Relaxed structures from a DFT study of AlH2Br adsorbed on Al-terminated γ-TiAl(110)

They can include metastable forms and reference structures, such as a clean host or a free molecule. Learned potentials proposed many of the starting structures, and made any amorphous part.

A slab (Al49BrH2Ti36), relaxed in rev-vdW-DF2 with the first 48 atoms held:
88
Lattice="12.1905 0 0 -4.0635 11.2331 0 0 0 25" pbc="T T F"
Al 0 1.404 6
Al 4.064 1.404 6
Al 8.127 1.404 6
Al 0 4.212 6
Al 4.064 4.212 6
Al 8.127 4.212 6
Al 0 7.021 6
Al 4.064 7.021 6
Al 8.127 7.021 6
Al 0 9.829 6
Al 4.064 9.829 6
Al 8.127 9.829 6
Ti 2.032 0 7.404
Ti 6.095 0 7.404
Ti 10.159 0 7.404
Ti 2.032 2.808 7.404
Ti 6.095 2.808 7.404
Ti 10.159 2.808 7.404
Ti -2.032 5.617 7.404
Ti 2.032 5.617 7.404
Ti 6.095 5.617 7.404
Ti -2.032 8.425 7.404
Ti 2.032 8.425 7.404
Ti 6.095 8.425 7.404
Al 0 1.404 8.808
Al 4.064 1.404 8.808
Al 8.127 1.404 8.808
Al 0 4.212 8.808
Al 4.064 4.212 8.808
Al 8.127 4.212 8.808
Al 0 7.021 8.808
Al 4.064 7.021 8.808
Al 8.127 7.021 8.808
Al 0 9.829 8.808
Al 4.064 9.829 8.808
Al 8.127 9.829 8.808
Ti 2.032 0 10.212
Ti 6.095 0 10.212
Ti 10.159 0 10.212
Ti 2.032 2.808 10.212
Ti 6.095 2.808 10.212
Ti 10.159 2.808 10.212
Ti -2.032 5.617 10.212
Ti 2.032 5.617 10.212
Ti 6.095 5.617 10.212
Ti -2.032 8.425 10.212
Ti 2.032 8.425 10.212
Ti 6.095 8.425 10.212
Al 0.003 1.402 11.641
Al 4.062 1.403 11.633
Al 8.13 1.404 11.644
Al 0.003 4.215 11.641
Al 4.062 4.213 11.633
Al 8.13 4.212 11.644
Al 0.001 7.022 11.634
Al 4.065 7.021 11.635
Al 8.125 7.015 11.638
Al 0.001 9.83 11.634
Al 4.064 9.835 11.639
Al 8.126 9.826 11.634
Ti 2.046 0.001 13.033
Ti 2.048 5.615 13.036
Ti -2.034 8.426 13.036
Ti 2.04 8.423 13.042
Ti 6.089 8.425 13.044
Ti 6.082 0.008 13.06
Ti 10.173 0.002 13.071
Ti 2.026 2.809 13.058
Ti 6.086 2.808 13.058
Ti 10.172 2.808 13.068
Ti -2.021 5.614 13.069
Ti 6.083 5.61 13.06
Al 4.066 1.406 14.385
Al 8.13 1.409 14.376
Al 4.069 4.207 14.386
Al 8.131 4.209 14.377
Al 0.006 7.037 14.355
Al 4.061 7.02 14.373
Al 8.126 7.017 14.361
Al -0.002 9.83 14.369
Al 4.063 9.835 14.363
Al 8.133 9.811 14.357
Al -0.085 1.354 14.509
Al -0.087 4.266 14.508
Al 1.704 2.813 15.741
H 0.468 1.605 16.164
H 0.463 4.015 16.163
Br 3.212 2.824 17.515

A slab (Al49BrH2Ti36), relaxed in rev-vdW-DF2 with the first 48 atoms held:
88
Lattice="12.1905 0 0 -4.0635 11.2331 0 0 0 25" pbc="T T F"
Al 0 1.404 6
Al 4.064 1.404 6
Al 8.127 1.404 6
Al 0 4.212 6
Al 4.064 4.212 6
Al 8.127 4.212 6
Al 0 7.021 6
Al 4.064 7.021 6
Al 8.127 7.021 6
Al 0 9.829 6
Al 4.064 9.829 6
Al 8.127 9.829 6
Ti 2.032 0 7.404
Ti 6.095 0 7.404
Ti 10.159 0 7.404
Ti 2.032 2.808 7.404
Ti 6.095 2.808 7.404
Ti 10.159 2.808 7.404
Ti -2.032 5.617 7.404
Ti 2.032 5.617 7.404
Ti 6.095 5.617 7.404
Ti -2.032 8.425 7.404
Ti 2.032 8.425 7.404
Ti 6.095 8.425 7.404
Al 0 1.404 8.808
Al 4.064 1.404 8.808
Al 8.127 1.404 8.808
Al 0 4.212 8.808
Al 4.064 4.212 8.808
Al 8.127 4.212 8.808
Al 0 7.021 8.808
Al 4.064 7.021 8.808
Al 8.127 7.021 8.808
Al 0 9.829 8.808
Al 4.064 9.829 8.808
Al 8.127 9.829 8.808
Ti 2.032 0 10.212
Ti 6.095 0 10.212
Ti 10.159 0 10.212
Ti 2.032 2.808 10.212
Ti 6.095 2.808 10.212
Ti 10.159 2.808 10.212
Ti -2.032 5.617 10.212
Ti 2.032 5.617 10.212
Ti 6.095 5.617 10.212
Ti -2.032 8.425 10.212
Ti 2.032 8.425 10.212
Ti 6.095 8.425 10.212
Al 8.13 1.408 11.604
Al 0.005 4.199 11.643
Al 4.057 4.195 11.645
Al 8.12 4.244 11.611
Al 0.008 7.02 11.633
Al 4.058 7.003 11.632
Al 8.127 7.042 11.636
Al 0.004 9.847 11.643
Al 4.066 9.811 11.613
Al 8.136 9.842 11.643
Al -0.009 1.399 11.663
Al 4.063 1.397 11.653
Ti 6.16 2.824 13.021
Ti 10.077 2.856 13.005
Ti -2.038 5.649 13.032
Ti 6.093 5.628 13.043
Ti -1.995 8.449 13.027
Ti 2.045 8.406 13.027
Ti 2.111 11.224 13.008
Ti 6.043 11.224 13.032
Ti 2.022 2.756 13.132
Ti 2.03 5.574 13.054
Ti 6.058 8.415 13.052
Ti 2.017 0.02 13.234
Al -0.037 4.212 14.35
Al 8.039 9.828 14.343
Al 4.281 1.404 14.362
Al 8.137 1.416 14.366
Al 4.095 4.183 14.364
Al 8.126 4.257 14.361
Al 0.007 7.024 14.364
Al 4.052 6.992 14.367
Al 8.137 7.053 14.352
Al 0.096 9.829 14.351
Al 4.054 9.812 14.36
Al -0.397 1.483 14.525
H -2.582 10.831 14.976
Al 1.898 1.379 15.594
H 0.199 1.311 16.141
Br 2.954 1.419 17.646

A slab (Al49BrH2Ti36), relaxed in rev-vdW-DF2 with the first 48 atoms held:
88
Lattice="12.1905 0 0 -4.0635 11.2331 0 0 0 25" pbc="T T F"
Al 0 1.404 6
Al 4.064 1.404 6
Al 8.127 1.404 6
Al 0 4.212 6
Al 4.064 4.212 6
Al 8.127 4.212 6
Al 0 7.021 6
Al 4.064 7.021 6
Al 8.127 7.021 6
Al 0 9.829 6
Al 4.064 9.829 6
Al 8.127 9.829 6
Ti 2.032 0 7.404
Ti 6.095 0 7.404
Ti 10.159 0 7.404
Ti 2.032 2.808 7.404
Ti 6.095 2.808 7.404
Ti 10.159 2.808 7.404
Ti -2.032 5.617 7.404
Ti 2.032 5.617 7.404
Ti 6.095 5.617 7.404
Ti -2.032 8.425 7.404
Ti 2.032 8.425 7.404
Ti 6.095 8.425 7.404
Al 0 1.404 8.808
Al 4.064 1.404 8.808
Al 8.127 1.404 8.808
Al 0 4.212 8.808
Al 4.064 4.212 8.808
Al 8.127 4.212 8.808
Al 0 7.021 8.808
Al 4.064 7.021 8.808
Al 8.127 7.021 8.808
Al 0 9.829 8.808
Al 4.064 9.829 8.808
Al 8.127 9.829 8.808
Ti 2.032 0 10.212
Ti 6.095 0 10.212
Ti 10.159 0 10.212
Ti 2.032 2.808 10.212
Ti 6.095 2.808 10.212
Ti 10.159 2.808 10.212
Ti -2.032 5.617 10.212
Ti 2.032 5.617 10.212
Ti 6.095 5.617 10.212
Ti -2.032 8.425 10.212
Ti 2.032 8.425 10.212
Ti 6.095 8.425 10.212
Al -0.003 1.406 11.641
Al 4.061 1.404 11.644
Al 8.129 1.405 11.633
Al 0.001 4.216 11.634
Al 4.063 4.207 11.639
Al 8.126 4.211 11.634
Al 0.002 7.026 11.638
Al 4.062 7.02 11.635
Al 8.126 7.02 11.634
Al -0.003 9.829 11.644
Al 4.065 9.828 11.633
Al 8.124 9.826 11.641
Ti 10.145 2.807 13.033
Ti -2.03 5.616 13.036
Ti 2.038 5.616 13.045
Ti 6.087 5.618 13.042
Ti 6.079 8.427 13.035
Ti 2.019 0 13.068
Ti 6.104 0.001 13.058
Ti 10.164 -0.001 13.057
Ti 2.018 2.807 13.07
Ti 6.109 2.801 13.06
Ti -2.043 8.427 13.069
Ti 2.044 8.431 13.06
Al 4.06 1.4 14.376
Al 8.125 1.402 14.386
Al -0.005 4.23 14.356
Al 4.064 4.207 14.363
Al 8.129 4.212 14.37
Al 0.001 7.025 14.361
Al 4.066 7.021 14.373
Al 8.121 7.005 14.355
Al -0.004 9.833 14.377
Al 4.058 9.835 14.386
Al 0.086 1.455 14.508
Al 8.213 9.776 14.508
Al 10.487 -0.001 15.742
H 11.723 1.207 16.163
H 7.661 10.028 16.164
Br 8.979 0.001 17.516

A slab (Al49BrH2Ti36), relaxed in rev-vdW-DF2 with the first 48 atoms held:
88
Lattice="12.1905 0 0 -4.0635 11.2331 0 0 0 25" pbc="T T F"
Al 0 1.404 6
Al 4.064 1.404 6
Al 8.127 1.404 6
Al 0 4.212 6
Al 4.064 4.212 6
Al 8.127 4.212 6
Al 0 7.021 6
Al 4.064 7.021 6
Al 8.127 7.021 6
Al 0 9.829 6
Al 4.064 9.829 6
Al 8.127 9.829 6
Ti 2.032 0 7.404
Ti 6.095 0 7.404
Ti 10.159 0 7.404
Ti 2.032 2.808 7.404
Ti 6.095 2.808 7.404
Ti 10.159 2.808 7.404
Ti -2.032 5.617 7.404
Ti 2.032 5.617 7.404
Ti 6.095 5.617 7.404
Ti -2.032 8.425 7.404
Ti 2.032 8.425 7.404
Ti 6.095 8.425 7.404
Al 0 1.404 8.808
Al 4.064 1.404 8.808
Al 8.127 1.404 8.808
Al 0 4.212 8.808
Al 4.064 4.212 8.808
Al 8.127 4.212 8.808
Al 0 7.021 8.808
Al 4.064 7.021 8.808
Al 8.127 7.021 8.808
Al 0 9.829 8.808
Al 4.064 9.829 8.808
Al 8.127 9.829 8.808
Ti 2.032 0 10.212
Ti 6.095 0 10.212
Ti 10.159 0 10.212
Ti 2.032 2.808 10.212
Ti 6.095 2.808 10.212
Ti 10.159 2.808 10.212
Ti -2.032 5.617 10.212
Ti 2.032 5.617 10.212
Ti 6.095 5.617 10.212
Ti -2.032 8.425 10.212
Ti 2.032 8.425 10.212
Ti 6.095 8.425 10.212
Al 0.002 1.405 11.632
Al 4.067 1.413 11.637
Al 8.121 1.395 11.633
Al 0.001 4.213 11.633
Al 4.065 4.226 11.645
Al 8.125 4.213 11.632
Al -0.004 7.017 11.635
Al 8.13 7.017 11.635
Al -0.001 9.833 11.631
Al 4.062 9.813 11.648
Al 8.13 9.831 11.629
Al 4.064 7.029 11.659
Ti 2.035 0.01 13.031
Ti 10.151 2.795 13.009
Ti 10.158 5.611 13.046
Ti -2.032 8.42 13.009
Ti 2.035 11.226 13.049
Ti 6.088 11.223 13.041
Ti 2.035 2.826 13.055
Ti 6.1 2.82 13.055
Ti 2.01 5.634 13.079
Ti 6.118 5.634 13.079
Ti 1.971 8.418 13.095
Ti 6.157 8.416 13.092
Al -0.004 1.415 14.354
Al 4.064 1.416 14.358
Al 8.131 1.401 14.363
Al -0.008 4.202 14.36
Al 4.066 4.232 14.372
Al 8.13 4.205 14.361
Al 4.065 7.033 14.382
Al 4.064 9.812 14.364
Al -0.024 9.852 14.364
Al 8.151 9.854 14.363
Al 0.037 7.045 14.551
Al 8.089 7.048 14.551
Al -2.033 5.965 15.756
H -0.664 6.983 16.19
H 8.787 6.982 16.191
Br 10.149 4.394 17.475

A slab (Al49BrH2Ti36), relaxed in rev-vdW-DF2 with the first 48 atoms held:
88
Lattice="12.1905 0 0 -4.0635 11.2331 0 0 0 25" pbc="T T F"
Al 0 1.404 6
Al 4.064 1.404 6
Al 8.127 1.404 6
Al 0 4.212 6
Al 4.064 4.212 6
Al 8.127 4.212 6
Al 0 7.021 6
Al 4.064 7.021 6
Al 8.127 7.021 6
Al 0 9.829 6
Al 4.064 9.829 6
Al 8.127 9.829 6
Ti 2.032 0 7.404
Ti 6.095 0 7.404
Ti 10.159 0 7.404
Ti 2.032 2.808 7.404
Ti 6.095 2.808 7.404
Ti 10.159 2.808 7.404
Ti -2.032 5.617 7.404
Ti 2.032 5.617 7.404
Ti 6.095 5.617 7.404
Ti -2.032 8.425 7.404
Ti 2.032 8.425 7.404
Ti 6.095 8.425 7.404
Al 0 1.404 8.808
Al 4.064 1.404 8.808
Al 8.127 1.404 8.808
Al 0 4.212 8.808
Al 4.064 4.212 8.808
Al 8.127 4.212 8.808
Al 0 7.021 8.808
Al 4.064 7.021 8.808
Al 8.127 7.021 8.808
Al 0 9.829 8.808
Al 4.064 9.829 8.808
Al 8.127 9.829 8.808
Ti 2.032 0 10.212
Ti 6.095 0 10.212
Ti 10.159 0 10.212
Ti 2.032 2.808 10.212
Ti 6.095 2.808 10.212
Ti 10.159 2.808 10.212
Ti -2.032 5.617 10.212
Ti 2.032 5.617 10.212
Ti 6.095 5.617 10.212
Ti -2.032 8.425 10.212
Ti 2.032 8.425 10.212
Ti 6.095 8.425 10.212
Al 0.004 1.422 11.64
Al 4.059 1.388 11.631
Al 8.127 1.405 11.636
Al 0.005 4.229 11.643
Al 4.071 4.207 11.621
Al 8.122 4.209 11.631
Al 4.08 7.034 11.626
Al 8.1 7.018 11.616
Al -0.005 9.812 11.641
Al 4.072 9.837 11.634
Al 8.12 9.838 11.628
Al -0.004 7.014 11.663
Ti 10.168 0.031 13.039
Ti 6.061 2.786 13.029
Ti 2.123 5.626 13.044
Ti 6.084 5.628 13.031
Ti -2.098 8.417 13.022
Ti 2.068 2.82 13.052
Ti 10.165 2.832 13.051
Ti 10.095 5.624 13.078
Ti 2.088 8.419 13.063
Ti 6.121 8.437 13.057
Ti -2.039 11.223 13.051
Ti 2.028 11.209 13.053
H -2.534 7.028 14.175
Al 0.079 4.242 14.346
Al 8.013 4.182 14.335
Al 0.005 1.436 14.368
Al 4.062 1.376 14.366
Al 8.118 1.407 14.354
Al 4.091 4.208 14.365
Al 0.103 7.008 14.38
Al 4.104 7.034 14.378
Al -0.016 9.779 14.354
Al 4.09 9.846 14.365
Al 8.11 9.857 14.373
Al 7.875 7.04 14.646
Al 9.982 5.575 15.711
H 8.723 6.791 16.185
Br -1.602 4.703 17.752
